Relaxed surfaces of Hf3Se2 (I4/mmm)

Miller indices refer to the conventional cell with roughly a = 3.6 Å, c = 17.0 Å. A slab's termination, or an adsorbate's site, needn't be the most stable one. Unless it was free, the lattice is the bulk crystal's, which may come from another functional.

A (001) slab (Hf3Se2), relaxed in RPBE:
5
Lattice="3.5472 0 0 0 3.5472 0 0 0 20.7486" pbc="T T F"
Se 0 0 7.433
Hf 1.774 1.774 8.549
Hf 0 0 10.374
Hf 1.774 1.774 12.199
Se 0 0 13.315

A (001) slab with H added as an adsorbate (HHf12Se8), relaxed in RPBE with the first 12 atoms held:
21
Lattice="7.0943 0 0 0 7.0943 0 0 0 20.7486" pbc="T T F"
Se 0 0 6.183
Se 3.547 0 6.183
Se 0 3.547 6.183
Se 3.547 3.547 6.183
Hf 1.774 1.774 7.299
Hf 5.321 1.774 7.299
Hf 1.774 5.321 7.299
Hf 5.321 5.321 7.299
Hf 0 0 9.124
Hf 3.547 0 9.124
Hf 0 3.547 9.124
Hf 3.547 3.547 9.124
Hf 5.321 5.321 10.903
Hf 5.321 1.773 10.984
Hf 1.773 5.321 10.984
Hf 1.774 1.774 11.144
Se 3.584 3.584 12.049
Se 7.057 3.584 12.049
Se 3.584 7.057 12.049
Se 7.057 7.057 12.05
H 1.775 1.775 13.016

A (001) slab with Cl added as an adsorbate (ClHf12Se8), relaxed in RPBE with the first 12 atoms held:
21
Lattice="7.0943 0 0 0 7.0943 0 0 0 20.7486" pbc="T T F"
Se 0 0 6.183
Se 3.547 0 6.183
Se 0 3.547 6.183
Se 3.547 3.547 6.183
Hf 1.774 1.774 7.299
Hf 5.321 1.774 7.299
Hf 1.774 5.321 7.299
Hf 5.321 5.321 7.299
Hf 0 0 9.124
Hf 3.547 0 9.124
Hf 0 3.547 9.124
Hf 3.547 3.547 9.124
Hf 5.321 5.321 10.868
Hf 5.32 1.774 10.972
Hf 1.774 5.32 10.972
Hf 1.775 1.775 11.288
Se 3.616 3.616 12.026
Se 7.026 3.615 12.025
Se 3.615 7.026 12.025
Se 7.027 7.027 12.024
Cl 1.772 1.772 13.896
